Relaxed structures from a DFT study of the reaction H2* → 2 H* on Mo(110) precovered with 4.5 N(CH3)2 per nm²

They can include metastable forms and reference structures, such as a clean host or a free molecule. Learned potentials proposed many of the starting structures, and made any amorphous part.

A slab (C10H30Mo64N5), relaxed in rev-vdW-DF2 with the first 32 atoms held:
109
Lattice="10.9074 0 0 -3.6358 10.2836 0 0 0 22.5" pbc="T T F"
Mo 0 0 6
Mo 2.727 0 6
Mo 5.454 0 6
Mo 8.181 0 6
Mo -0.909 2.571 6
Mo 1.818 2.571 6
Mo 4.545 2.571 6
Mo 7.272 2.571 6
Mo -1.818 5.142 6
Mo 0.909 5.142 6
Mo 3.636 5.142 6
Mo 6.363 5.142 6
Mo -2.727 7.713 6
Mo 0 7.713 6
Mo 2.727 7.713 6
Mo 5.454 7.713 6
Mo 0.909 1.285 8.226
Mo 3.636 1.285 8.226
Mo 6.363 1.285 8.226
Mo 9.089 1.285 8.226
Mo 0 3.856 8.226
Mo 2.727 3.856 8.226
Mo 5.454 3.856 8.226
Mo 8.181 3.856 8.226
Mo -0.909 6.427 8.226
Mo 1.818 6.427 8.226
Mo 4.545 6.427 8.226
Mo 7.272 6.427 8.226
Mo -1.818 8.998 8.226
Mo 0.909 8.998 8.226
Mo 3.636 8.998 8.226
Mo 6.363 8.998 8.226
Mo 5.446 0.018 10.436
Mo 4.554 2.573 10.44
Mo 7.288 2.561 10.448
Mo 0.881 5.139 10.425
Mo -2.705 7.701 10.45
Mo 0.021 7.698 10.44
Mo 4.539 10.282 10.439
Mo 2.704 0.03 10.469
Mo 10.887 0.012 10.47
Mo -0.883 2.53 10.477
Mo 1.841 2.549 10.476
Mo 3.614 5.17 10.499
Mo 6.331 5.174 10.49
Mo 9.063 5.171 10.471
Mo 2.74 7.687 10.468
Mo 5.478 7.671 10.516
Mo 8.196 3.814 12.527
Mo 0.006 3.891 12.534
Mo 2.701 3.875 12.531
Mo -1.836 8.98 12.525
Mo 0.889 9.045 12.522
Mo 3.642 9.028 12.534
Mo 6.375 1.3 12.566
Mo 5.456 3.851 12.552
Mo 6.365 8.966 12.55
Mo 3.657 1.272 12.672
Mo 9.111 1.329 12.695
Mo -0.896 6.369 12.674
Mo 1.822 6.515 12.698
Mo 0.951 1.22 12.888
Mo 4.486 6.429 12.933
Mo 7.244 6.42 12.928
N 10.32 1.223 14.505
N 2.574 1.369 14.526
N -2.06 6.52 14.506
H 6.012 3.806 14.58
N 5.834 5.997 14.601
N 2.902 6.907 14.554
H 3.38 9.058 14.604
H 2.004 3.4 14.676
H -2.058 8.649 14.71
H 6.748 9.392 14.745
H -0.41 3.295 14.938
H 8.679 4.463 14.985
H -0.308 9.723 14.973
C 2.825 8.246 15.147
C 5.781 4.679 15.248
C 10.208 0.028 15.338
C 2.516 2.617 15.278
H 2.715 4.954 15.326
C -1.83 7.73 15.29
H 5.594 7.971 15.327
H 1.779 8.596 15.265
C -0.724 2.357 15.425
C -1.908 5.408 15.449
C 3.06 0.37 15.489
H 3.529 2.946 15.573
C 2.524 5.98 15.632
H -0.782 7.78 15.639
H 4.806 4.514 15.732
C 5.763 6.962 15.709
H 9.135 2.476 15.759
H -0.854 5.296 15.772
H 5.573 10.244 15.813
H 1.447 6.078 15.875
H 3.973 0.744 15.993
H 6.559 4.582 16.029
H 0.068 0.018 16.14
H 1.913 2.517 16.202
H -2.487 7.786 16.181
H 3.298 8.264 16.151
H 2.303 0.155 16.272
H -0.098 2.21 16.327
H 6.691 6.947 16.305
H 8.392 5.578 16.361
H 4.941 6.707 16.399
H 3.087 6.182 16.566
